Relaxed structures from a DFT study of a Ge vacancy near the interface of SiO2 on Si0.75Ge0.25(001) strained to Si

They can include metastable forms and reference structures, such as a clean host or a free molecule. Learned potentials proposed many of the starting structures, and made any amorphous part.

A periodic cell (Ge19H6O69Si113, charge +2), relaxed in HSE06:
207
Lattice="10.8886 0 0 0 10.8886 0 0.5327 0.1803 30.2467" pbc="T T T"
O 2.827 8.159 0.202
O 8.337 2.677 0.3
Si 1.67 7.067 0.631
Si 1.274 1.241 0.727
Si 4.391 4.107 0.652
Si 3.941 9.287 0.662
Si 7.247 1.543 0.79
Si 7.461 7.343 0.788
Si 9.146 9.077 0.751
Si 9.455 3.744 0.868
Si 2.819 5.389 1.888
Si 8.32 5.485 1.993
Si 0.089 8.165 1.98
Si 5.587 8.16 1.968
Si 2.806 10.877 1.995
Si 5.665 2.737 2.061
Si 8.288 10.81 2.108
Si 0.059 2.569 2.207
Si 4.206 1.359 3.33
Si 1.511 4.028 3.341
Si 4.211 6.732 3.289
Si 6.992 4.103 3.406
Si 9.7 6.765 3.389
Si 1.464 9.499 3.363
Si 6.859 9.504 3.423
Si 9.615 1.229 3.529
Si 2.878 2.708 4.727
Si 2.866 8.12 4.67
Si 8.297 8.135 4.724
Si 8.304 2.701 4.781
Ge 0.137 5.362 4.77
Ge 5.53 5.383 4.767
Ge 5.499 10.859 4.791
Ge 0.114 10.762 4.858
Ge 1.535 6.775 6.142
Si 4.152 9.443 6.145
Ge 1.522 1.332 6.155
Ge 6.927 1.348 6.177
Si 4.191 4.004 6.185
Si 9.658 4 6.175
Ge 6.946 6.777 6.153
Si 9.608 9.412 6.211
Si 11.008 2.663 7.55
Si 8.301 5.359 7.524
Si 5.532 8.124 7.526
Si 2.837 10.8 7.539
Si 5.542 2.663 7.576
Si 2.865 5.384 7.551
Si 11.001 8.084 7.552
Si 8.279 10.819 7.552
Si 4.185 1.265 8.9
Si 9.641 1.299 8.902
Si 1.508 3.993 8.885
Si 6.944 4.01 8.893
Si 9.643 6.712 8.889
Si 4.198 6.767 8.915
Si 1.481 9.442 8.899
Si 6.912 9.449 8.89
Si 2.876 2.66 10.248
Si 8.281 8.085 10.219
Si 8.293 2.667 10.275
Ge 11.003 5.33 10.277
Ge 5.57 5.364 10.283
Si 2.846 8.123 10.295
Ge 5.492 10.742 10.316
Ge 10.987 10.79 10.294
Si 9.594 9.386 11.631
Ge 1.548 1.288 11.659
Ge 6.921 1.277 11.65
Si 4.199 3.996 11.659
Si 9.658 3.957 11.687
Ge 1.511 6.717 11.682
Ge 6.956 6.76 11.699
Si 4.161 9.383 11.795
Si 11.039 2.626 13.031
Si 10.933 8.045 13.01
Si 8.22 10.706 12.994
Si 5.498 2.639 13.072
Si 2.898 5.342 13.065
Si 8.349 5.394 13.076
Si 2.853 10.832 13.142
Si 5.527 7.989 13.171
Si 9.645 1.168 14.209
Si 7.152 3.791 14.21
Si 1.419 9.373 14.315
Si 1.518 3.994 14.374
Si 6.831 9.458 14.448
Si 4.185 1.352 14.549
Si 9.677 6.721 14.513
Si 4.268 6.535 14.599
Si 10.871 10.658 15.624
Si 8.453 2.557 15.674
Si 2.83 8.095 15.658
Si 3.075 3.003 15.846
Ge 11.128 5.372 15.834
Si 8.169 8.057 15.763
Ge 5.575 10.881 15.925
O 1.007 0.736 16.446
Si 4.3 4.912 16.553
Si 10.122 3.571 16.961
Si 7.281 1.183 17.134
Si 1.854 6.582 17.112
Si 3.955 9.546 17.071
Si 9.317 9.699 17.158
O 2.4 2.613 17.326
Si 0.89 1.996 17.462
O 5.594 4.573 17.525
O 3.155 5.642 17.495
O 8.333 10.911 17.684
Ge 7.19 7.44 17.777
H 3 10.445 17.77
O 6.772 2.242 18.275
H 9.584 3.913 18.29
O 10.014 8.919 18.406
O 1.196 7.215 18.453
Si 5.352 8.688 18.684
Si 6.314 3.731 18.75
O 0.434 1.37 18.868
O 7.609 4.627 19.189
Si 10.759 7.714 19.223
O 9.748 6.435 19.321
O 5.916 10.042 19.397
Si 8.173 6.106 19.553
O 4.872 7.651 19.842
O 5.34 3.549 20.001
Si 10.899 1.424 20.429
O 11.199 8.316 20.639
O 4.671 1.072 20.73
O 9.293 1.316 20.692
Si 5.598 10.659 20.876
O 0.515 2.846 20.961
Si 4.614 2.639 21.142
O 7.854 6.467 21.08
O 0.669 10.977 21.081
O 3.09 3.094 21.196
Si 4.628 7.889 21.447
O 6.997 0.202 21.515
Si 10.903 9.587 21.607
O 9.289 9.774 21.633
O 1.571 5.185 21.656
O 4.851 9.48 21.706
Si 8.569 0.333 21.776
Si 1.676 3.559 21.825
O 3.127 7.416 21.762
O 5.668 7.026 22.318
Si 7.114 6.338 22.531
O 5.358 2.814 22.554
Si 2.371 6.245 22.586
O 7.021 4.782 22.936
O 0.605 9.301 23.056
O 8.788 0.87 23.268
O 1.43 3.039 23.32
O 3.493 5.365 23.344
Si 6.214 3.587 23.685
O 1.415 6.901 23.689
O 7.905 7.139 23.674
H 1.879 3.425 24.079
Si 0.718 8.238 24.26
O 7.166 2.537 24.442
Si 8.07 1.215 24.672
O 5.258 4.237 24.812
O 10.169 7.814 24.795
Si 3.914 5.119 24.879
Si 8.685 7.314 25.086
O 7.161 10.836 25.152
O 1.56 8.913 25.43
O 2.696 4.254 25.519
O 4.134 6.533 25.601
O 9.258 1.527 25.713
O 8.723 5.874 25.834
O 8.001 8.455 26.003
O 5.465 8.82 25.961
Si 6.877 9.604 26.18
O 0.741 2.692 26.375
H 3.013 10.734 26.39
Si 4.58 7.655 26.681
Si 2.252 9.533 26.747
Si 2.005 3.588 26.827
Si 10.136 2.246 26.855
O 9.37 3.627 27.247
Si 8.97 5.199 27.287
O 3.273 8.38 27.302
O 3.107 2.662 27.548
O 5.285 4.179 27.669
O 6.882 10.239 27.668
O 1.589 4.786 27.811
O 5.433 6.855 27.81
O 1.111 9.939 27.825
O 10.325 1.149 28.042
O 5.329 1.474 28.028
O 10.164 6.036 28.017
O 7.602 5.34 28.121
Si 4.539 2.858 28.259
Si 6.022 5.454 28.369
Si 6.12 0.261 28.758
Si 0.579 5.516 28.827
Si 11.002 10.761 28.794
O 9.908 9.734 29.425
O 1.405 6.697 29.554
H 7.706 7.283 29.605
O 5.097 10.205 29.588
O 7.201 0.945 29.734
O 4.361 3.166 29.842
O 10.94 4.434 29.899
H 2.387 2.357 30.014
O 5.756 5.367 29.974
O 0.899 0.372 30.112

A periodic cell (Ge19H6O69Si113, charge +2), relaxed in HSE06:
207
Lattice="10.8886 0 0 0 10.8886 0 0.5327 0.1803 30.2467" pbc="T T T"
O 2.846 8.183 0.178
O 8.349 2.706 0.269
Si 4.429 4.117 0.629
Si 1.687 7.09 0.602
Si 3.961 9.306 0.643
Si 1.308 1.256 0.705
Si 7.274 1.559 0.762
Si 9.468 3.772 0.839
Si 7.486 7.37 0.771
Si 9.173 9.098 0.751
Si 2.85 5.413 1.854
Si 5.613 8.192 1.947
Si 2.846 0.023 1.976
Si 5.704 2.762 2.046
Si 8.347 5.516 1.974
Si 0.123 8.195 1.969
Si 8.323 10.845 2.095
Si 0.083 2.599 2.167
Si 4.237 1.395 3.31
Si 1.532 4.063 3.305
Si 4.238 6.769 3.26
Si 1.498 9.542 3.344
Si 7.022 4.142 3.387
Si 9.727 6.801 3.368
Si 6.884 9.544 3.398
Si 9.648 1.277 3.51
Si 2.905 8.165 4.648
Si 2.903 2.752 4.693
Ge 0.17 5.404 4.742
Ge 5.564 5.437 4.744
Si 8.328 8.184 4.698
Si 8.342 2.755 4.764
Ge 0.158 10.819 4.838
Ge 5.534 10.906 4.771
Ge 1.558 1.396 6.147
Ge 6.958 1.405 6.148
Si 4.21 4.061 6.139
Ge 1.566 6.824 6.108
Ge 6.979 6.837 6.133
Si 4.191 9.493 6.125
Si 9.69 4.061 6.161
Si 9.641 9.472 6.173
Si 0.154 2.736 7.542
Si 5.568 2.739 7.526
Si 2.891 5.432 7.517
Si 8.343 5.432 7.511
Si 0.15 8.149 7.506
Si 5.579 8.193 7.515
Si 2.887 10.862 7.521
Si 8.322 10.887 7.517
Si 4.235 1.349 8.868
Si 9.668 1.37 8.878
Si 1.532 4.079 8.887
Si 6.961 4.081 8.851
Si 4.23 6.813 8.866
Si 9.695 6.804 8.868
Si 1.514 9.501 8.859
Si 6.968 9.533 8.871
Si 2.904 2.719 10.221
Si 8.306 2.749 10.232
Si 2.883 8.17 10.237
Si 8.355 8.186 10.206
Ge 5.6 5.439 10.251
Ge 11.038 5.438 10.289
Ge 5.587 10.875 10.286
Ge 11.02 10.853 10.251
Ge 1.561 1.348 11.628
Si 4.235 4.045 11.619
Si 9.619 4.083 11.636
Ge 7.012 6.848 11.631
Si 9.653 9.498 11.65
Ge 6.98 1.403 11.694
Ge 1.553 6.842 11.715
Si 4.222 9.47 11.652
Si 11.001 2.724 12.916
Si 2.978 5.405 13.038
Si 5.602 8.145 13.035
Si 2.917 10.835 13.028
Si 8.319 10.845 13.036
Si 5.572 2.794 13.082
Si 8.304 5.458 13.067
Si 11.001 8.202 13.076
Si 1.468 4.066 14.242
Si 9.687 1.38 14.296
Si 4.26 1.322 14.388
Si 6.852 4.235 14.433
Si 4.451 6.645 14.406
Si 9.653 6.826 14.438
Si 1.569 9.489 14.411
Si 6.9 9.551 14.402
Si 2.692 2.584 15.562
Si 0.284 0.151 15.698
Si 8.324 2.765 15.678
Ge 11.069 5.423 15.72
Si 2.975 8.017 15.7
Si 8.345 8.301 15.748
Ge 5.607 10.929 15.894
O 1.383 1.458 16.394
Si 9.987 3.76 16.999
Si 7.311 1.239 17.132
Si 1.786 6.512 17.056
Si 3.983 9.596 17.055
Si 9.541 9.902 17.116
Si 3.279 3.805 17.515
O 2.887 5.38 17.5
O 8.424 0.112 17.602
H 2.939 10.49 17.635
Ge 7.128 7.544 17.666
Si 0.776 2.331 17.773
O 4.806 3.738 18.039
H 9.473 4.227 18.295
O 6.807 2.092 18.427
O 2.122 3.018 18.391
O 1.071 7.167 18.363
O 10.031 8.992 18.378
Si 5.305 8.703 18.694
O 11.046 1.239 18.776
Si 6.119 3.454 18.973
O 7.223 4.67 18.956
Si 10.636 7.67 19.139
O 9.545 6.451 19.162
Si 7.96 6.072 19.402
O 5.907 9.97 19.525
O 4.769 7.594 19.766
Si 10.812 1.242 20.403
O 5.603 3.25 20.466
O 11.051 8.146 20.614
O 9.233 1.162 20.764
O 0.553 2.622 20.914
O 0.632 10.783 20.946
O 4.614 0.856 21.018
O 7.77 6.267 20.989
Si 5.583 10.468 21.044
O 3.129 2.953 21.305
Si 4.547 7.694 21.39
Si 4.622 2.413 21.452
Si 10.894 9.429 21.594
O 1.523 4.983 21.666
O 3.037 7.229 21.687
O 6.979 10.888 21.7
Si 1.658 3.362 21.84
O 4.84 9.239 21.794
O 9.304 9.67 21.813
Si 8.55 0.212 21.906
O 5.558 6.734 22.182
Si 7.028 6.123 22.44
Si 2.315 6.074 22.568
O 5.22 2.579 22.932
O 6.977 4.568 22.871
O 0.754 9.168 22.979
O 8.782 0.884 23.337
O 1.356 2.847 23.329
O 3.466 5.249 23.341
O 7.739 6.972 23.608
O 1.36 6.736 23.673
Si 6.201 3.504 23.827
H 1.808 3.233 24.085
Si 0.669 8.099 24.189
O 10.032 7.769 24.506
O 7.205 2.538 24.628
Si 8.09 1.191 24.762
O 5.32 4.336 24.89
Si 3.905 5.106 24.885
Si 8.602 7.231 24.959
O 7.169 10.804 25.178
O 2.725 4.198 25.531
O 1.381 8.699 25.479
O 4.05 6.557 25.558
O 9.3 1.455 25.789
O 8.753 5.827 25.76
O 7.957 8.374 25.909
O 5.439 8.813 25.957
H 2.874 10.631 26.13
Si 6.874 9.55 26.171
O 0.76 2.687 26.407
Si 4.536 7.649 26.653
Si 2.163 9.467 26.667
Si 10.157 2.245 26.898
Si 2.036 3.569 26.852
O 9.37 3.626 27.237
Si 8.987 5.204 27.237
O 3.237 8.391 27.272
O 3.134 2.637 27.574
O 5.321 4.15 27.659
O 6.915 10.175 27.668
O 1.635 4.79 27.816
O 5.388 6.827 27.766
O 1.1 9.971 27.779
O 10.197 6.042 27.944
O 5.377 1.452 27.996
O 10.356 1.195 28.121
O 7.614 5.39 28.058
Si 4.581 2.831 28.256
Si 6.034 5.452 28.331
Si 6.163 0.239 28.735
Si 0.597 5.539 28.793
Si 11.033 10.771 28.803
O 9.935 9.745 29.423
O 1.409 6.729 29.526
H 7.738 7.311 29.586
O 5.121 10.209 29.566
O 7.238 0.937 29.711
O 4.418 3.141 29.84
O 10.937 4.469 29.863
O 5.787 5.371 29.939
H 2.393 2.37 29.971
O 0.97 0.336 30.114

A periodic cell (Ge19H6O69Si113, charge +1, net moment 1 μB), relaxed in HSE06:
207
Lattice="10.8886 0 0 0 10.8886 0 0.5327 0.1803 30.2467" pbc="T T T"
O 2.828 8.161 0.193
O 8.334 2.679 0.291
Si 4.4 4.112 0.645
Si 1.67 7.068 0.626
Si 1.278 1.246 0.724
Si 3.942 9.288 0.657
Si 7.247 1.543 0.785
Si 7.465 7.347 0.788
Si 9.151 9.083 0.752
Si 9.451 3.747 0.865
Si 2.823 5.391 1.881
Si 8.323 5.488 1.992
Si 0.094 8.168 1.979
Si 5.588 8.164 1.965
Si 2.808 10.879 1.992
Si 5.668 2.74 2.057
Si 8.289 10.815 2.107
Si 0.056 2.57 2.201
Si 4.208 1.363 3.328
Si 1.512 4.03 3.336
Si 4.213 6.735 3.288
Si 6.995 4.105 3.406
Si 9.704 6.768 3.389
Si 1.467 9.502 3.365
Si 6.861 9.508 3.422
Si 9.616 1.233 3.531
Si 2.879 2.712 4.724
Si 2.87 8.124 4.67
Si 8.3 8.14 4.723
Si 8.307 2.706 4.783
Ge 0.142 5.365 4.768
Ge 5.532 5.387 4.766
Ge 5.502 10.864 4.791
Ge 0.117 10.767 4.858
Ge 1.537 6.78 6.144
Si 4.155 9.448 6.147
Ge 1.525 1.34 6.157
Ge 6.93 1.353 6.18
Si 4.192 4.009 6.185
Si 9.662 4.006 6.177
Ge 6.948 6.783 6.153
Si 9.61 9.418 6.211
Si 8.304 5.367 7.524
Si 5.537 8.131 7.528
Si 2.841 10.807 7.54
Si 5.543 2.669 7.576
Si 11.012 2.67 7.553
Si 2.869 5.389 7.553
Si 11.003 8.091 7.552
Si 8.283 10.824 7.555
Si 4.188 1.272 8.904
Si 9.644 1.307 8.906
Si 1.511 4.003 8.891
Si 6.946 4.018 8.892
Si 9.645 6.721 8.893
Si 4.201 6.775 8.918
Si 1.483 9.45 8.901
Si 6.915 9.456 8.896
Si 8.286 8.092 10.228
Si 2.88 2.667 10.254
Si 8.295 2.678 10.274
Ge 11.009 5.344 10.28
Ge 5.575 5.374 10.284
Si 2.849 8.133 10.297
Ge 5.495 10.749 10.319
Ge 10.99 10.796 10.296
Si 9.598 9.398 11.64
Ge 1.551 1.294 11.664
Ge 6.926 1.287 11.655
Si 4.202 4.01 11.664
Si 9.657 3.97 11.688
Ge 1.511 6.734 11.691
Ge 6.955 6.767 11.708
Si 4.167 9.388 11.8
Si 11.035 2.634 13.027
Si 10.932 8.058 13.025
Si 8.214 10.712 13.001
Si 5.497 2.647 13.075
Si 2.902 5.357 13.07
Si 8.364 5.415 13.083
Si 2.863 10.839 13.145
Si 5.532 8.001 13.183
Si 9.654 1.166 14.209
Si 7.189 3.772 14.192
Si 1.427 9.389 14.325
Si 1.513 4.003 14.364
Si 9.651 6.764 14.533
Si 6.855 9.444 14.461
Si 4.191 1.36 14.56
Si 4.274 6.543 14.611
Si 10.919 10.703 15.649
Si 8.461 2.555 15.69
Si 2.84 8.113 15.675
Si 3.074 3.025 15.838
Ge 11.128 5.397 15.811
Si 8.223 8.139 15.834
Ge 5.582 10.875 15.919
O 1.075 0.851 16.36
Si 4.31 4.906 16.559
Si 10.125 3.607 16.956
Si 7.295 1.153 17.143
Si 1.861 6.58 17.113
Si 3.963 9.563 17.093
Si 9.381 9.715 17.12
O 2.414 2.679 17.342
Si 0.908 2.047 17.443
O 5.555 4.431 17.519
O 3.167 5.647 17.493
Ge 7.011 7.283 17.686
H 2.994 10.488 17.737
O 8.364 10.901 17.669
O 6.798 2.183 18.312
H 9.577 3.946 18.28
O 10.062 8.934 18.379
O 1.178 7.167 18.46
Si 5.368 8.64 18.665
O 0.439 1.362 18.823
Si 6.318 3.674 18.763
O 7.595 4.58 19.207
Si 10.722 7.687 19.191
O 9.689 6.432 19.271
O 5.915 9.999 19.409
Si 8.095 6.119 19.476
O 4.813 7.646 19.842
O 5.34 3.497 20.018
Si 10.9 1.386 20.384
O 11.157 8.261 20.63
O 9.297 1.28 20.666
O 4.662 1.027 20.754
O 0.518 2.799 20.946
Si 5.599 10.616 20.877
O 7.811 6.464 21.034
O 0.669 10.93 21.02
Si 4.61 2.595 21.151
O 3.087 3.054 21.215
Si 4.602 7.87 21.439
O 6.996 0.178 21.52
O 1.563 5.152 21.638
Si 10.902 9.551 21.576
O 4.857 9.45 21.734
O 9.293 9.758 21.662
Si 8.569 0.316 21.764
Si 1.664 3.525 21.813
O 3.096 7.411 21.777
O 5.626 6.978 22.307
Si 7.09 6.316 22.479
O 5.343 2.779 22.574
Si 2.345 6.221 22.571
O 7.016 4.758 22.903
O 0.644 9.284 23.019
O 8.784 0.887 23.25
O 1.397 3.027 23.316
O 3.466 5.345 23.337
O 7.867 7.114 23.645
Si 6.211 3.58 23.672
O 1.374 6.858 23.678
H 1.863 3.413 24.063
Si 0.702 8.218 24.222
O 7.164 2.542 24.452
Si 8.07 1.218 24.655
O 10.13 7.839 24.731
O 5.264 4.25 24.8
Si 3.912 5.117 24.864
Si 8.661 7.308 25.04
O 7.165 10.836 25.141
O 1.529 8.869 25.42
O 2.705 4.247 25.523
O 4.123 6.536 25.585
O 9.261 1.524 25.702
O 8.737 5.876 25.807
O 7.977 8.438 25.977
O 5.45 8.83 25.955
Si 6.871 9.602 26.163
H 2.98 10.716 26.337
O 0.743 2.692 26.374
Si 4.568 7.657 26.665
Si 2.228 9.517 26.718
Si 10.133 2.248 26.842
Si 2.009 3.586 26.825
O 9.368 3.631 27.229
Si 8.972 5.206 27.262
O 3.26 8.38 27.287
O 3.107 2.657 27.553
O 5.287 4.175 27.658
O 6.883 10.235 27.656
O 1.591 4.784 27.81
O 5.42 6.854 27.795
O 1.096 9.939 27.801
O 10.319 1.154 28.035
O 5.332 1.47 28.021
O 10.166 6.037 28.001
O 7.6 5.353 28.091
Si 4.544 2.856 28.254
Si 6.021 5.457 28.352
Si 6.125 0.257 28.749
Si 0.576 5.517 28.821
Si 11.004 10.766 28.782
O 9.913 9.743 29.426
O 1.402 6.698 29.549
H 7.714 7.285 29.604
O 5.101 10.202 29.581
O 7.205 0.943 29.726
O 4.372 3.165 29.836
O 10.932 4.438 29.891
H 2.396 2.375 30.027
O 5.763 5.367 29.958
O 0.921 0.381 30.086

A periodic cell (Ge19H6O69Si113, charge +1, net moment 1 μB), relaxed in HSE06:
207
Lattice="10.8886 0 0 0 10.8886 0 0.5327 0.1803 30.2467" pbc="T T T"
O 2.826 8.151 0.191
O 8.33 2.672 0.287
Si 4.397 4.109 0.646
Si 1.667 7.06 0.629
Si 1.28 1.236 0.726
Si 3.94 9.279 0.657
Si 7.243 1.535 0.784
Si 7.466 7.341 0.79
Si 9.15 9.078 0.758
Si 9.449 3.739 0.859
Si 2.821 5.385 1.886
Si 8.326 5.481 1.992
Si 0.094 8.162 1.983
Si 5.588 8.157 1.966
Si 2.811 10.871 1.993
Si 5.667 2.736 2.057
Si 8.286 10.81 2.111
Si 0.053 2.563 2.196
Si 4.208 1.354 3.331
Si 1.509 4.019 3.337
Si 4.215 6.73 3.291
Si 6.998 4.098 3.408
Si 9.705 6.76 3.393
Si 1.47 9.496 3.369
Si 6.86 9.5 3.426
Si 9.616 1.229 3.533
Si 2.875 2.699 4.726
Si 2.873 8.118 4.675
Si 8.299 8.131 4.727
Si 8.309 2.702 4.788
Ge 0.143 5.355 4.773
Ge 5.537 5.38 4.767
Ge 5.503 10.857 4.796
Ge 0.12 10.764 4.858
Ge 1.543 6.771 6.146
Ge 1.523 1.331 6.173
Ge 6.934 1.346 6.183
Si 4.192 3.999 6.176
Si 9.662 4 6.189
Ge 6.951 6.773 6.162
Si 4.159 9.439 6.157
Si 9.614 9.413 6.208
Si 2.877 5.377 7.549
Si 8.307 5.36 7.54
Si 5.542 8.121 7.54
Si 11.004 8.083 7.547
Si 5.541 2.666 7.569
Si 11.011 2.665 7.569
Si 2.844 10.796 7.553
Si 8.29 10.816 7.555
Si 4.197 1.27 8.906
Si 9.633 1.301 8.919
Si 1.518 4.007 8.897
Si 6.935 4.008 8.898
Si 9.656 6.722 8.902
Si 4.208 6.751 8.927
Si 1.486 9.425 8.908
Si 6.926 9.447 8.899
Si 8.294 8.086 10.24
Si 2.895 2.674 10.254
Si 8.268 2.663 10.281
Ge 11.02 5.346 10.291
Ge 5.587 5.37 10.312
Si 2.843 8.092 10.306
Ge 5.52 10.754 10.312
Ge 10.989 10.778 10.289
Ge 1.55 1.295 11.636
Ge 6.884 1.302 11.697
Si 4.213 3.995 11.693
Si 9.616 4.005 11.657
Ge 6.989 6.756 11.738
Si 9.6 9.398 11.656
Ge 1.517 6.712 11.753
Si 4.195 9.361 11.754
Si 10.987 2.636 12.939
Si 8.212 10.719 13.001
Si 5.53 2.694 13.128
Si 2.926 5.315 13.133
Si 8.363 5.371 13.123
Si 10.926 8.063 13.063
Si 2.884 10.808 13.065
Si 5.544 8.001 13.174
Si 9.617 1.23 14.196
Si 1.45 3.947 14.33
Si 1.455 9.426 14.312
Si 7.001 3.996 14.416
Si 4.235 1.262 14.507
Si 6.882 9.427 14.459
Si 4.288 6.58 14.637
Si 9.665 6.741 14.567
Si 10.955 10.804 15.555
Si 2.48 2.319 15.684
Si 8.429 2.611 15.653
Si 2.843 8.165 15.681
Ge 0.316 5.385 15.852
Si 8.225 8.133 15.873
Ge 5.629 10.858 15.932
O 1.135 1.153 16.192
Si 4.928 5.751 16.912
Si 10.03 3.69 16.998
Si 7.337 1.185 17.127
Si 1.964 6.608 17.144
Si 3.951 9.628 17.108
Si 9.44 9.766 17.092
O 2.361 2.762 17.299
Si 0.819 2.199 17.547
O 5.47 4.293 17.476
O 3.393 5.876 17.559
Ge 6.785 7.229 17.622
H 2.973 10.604 17.668
O 8.414 10.933 17.651
O 6.813 2.156 18.335
H 9.508 4.045 18.325
O 10.152 8.996 18.339
O 1.16 7.113 18.466
Si 6.285 3.639 18.743
Si 5.336 8.712 18.705
O 0.432 1.274 18.79
Si 10.698 7.691 19.148
O 7.531 4.6 19.174
O 9.568 6.519 19.162
Si 7.987 6.155 19.424
O 5.95 10.021 19.469
O 4.762 7.702 19.861
O 5.33 3.474 20.02
Si 10.894 1.338 20.375
O 11.101 8.22 20.616
O 9.296 1.26 20.673
O 4.642 1.018 20.787
O 0.539 2.767 20.871
Si 5.597 10.625 20.933
O 7.764 6.482 20.999
O 0.659 10.884 21.003
Si 4.601 2.591 21.162
O 3.078 3.052 21.216
Si 4.572 7.883 21.465
O 6.986 0.201 21.585
O 1.543 5.14 21.62
Si 10.877 9.51 21.568
O 9.273 9.747 21.671
Si 8.566 0.312 21.791
Si 1.646 3.513 21.787
O 3.068 7.413 21.8
O 4.849 9.457 21.782
O 5.598 6.97 22.308
Si 7.07 6.315 22.458
O 5.326 2.78 22.585
Si 2.322 6.203 22.57
O 7.008 4.753 22.874
O 0.637 9.244 23
O 8.812 0.887 23.269
O 1.337 3.008 23.279
O 3.445 5.321 23.327
O 7.855 7.104 23.625
Si 6.21 3.584 23.667
O 1.343 6.821 23.682
H 1.798 3.376 24.038
Si 0.685 8.193 24.218
O 7.168 2.545 24.438
Si 8.069 1.219 24.663
O 10.107 7.834 24.721
O 5.269 4.266 24.792
Si 3.9 5.109 24.855
Si 8.64 7.299 25.028
O 7.154 10.837 25.132
O 1.514 8.85 25.409
O 2.701 4.228 25.513
O 4.1 6.535 25.567
O 9.246 1.521 25.72
O 8.721 5.871 25.8
O 5.431 8.829 25.945
O 7.954 8.432 25.958
Si 6.854 9.601 26.153
H 2.961 10.703 26.316
O 0.736 2.687 26.371
Si 4.553 7.65 26.652
Si 2.211 9.506 26.707
Si 2.003 3.581 26.823
Si 10.127 2.247 26.853
O 9.364 3.634 27.23
Si 8.964 5.208 27.26
O 3.245 8.372 27.278
O 3.099 2.655 27.556
O 6.872 10.232 27.646
O 5.282 4.166 27.654
O 1.583 4.787 27.797
O 5.407 6.844 27.776
O 1.079 9.932 27.786
O 10.318 1.155 28.045
O 5.323 1.463 28.021
O 10.161 6.04 27.993
O 7.591 5.354 28.086
Si 4.537 2.85 28.256
Si 6.011 5.452 28.346
Si 6.119 0.25 28.748
Si 0.569 5.515 28.815
Si 11.002 10.761 28.784
O 9.912 9.741 29.431
O 1.397 6.69 29.549
H 7.716 7.28 29.606
O 5.098 10.19 29.577
O 7.201 0.935 29.723
O 4.37 3.162 29.836
O 10.922 4.429 29.877
H 2.396 2.368 30.03
O 5.751 5.368 29.951
O 0.936 0.368 30.078
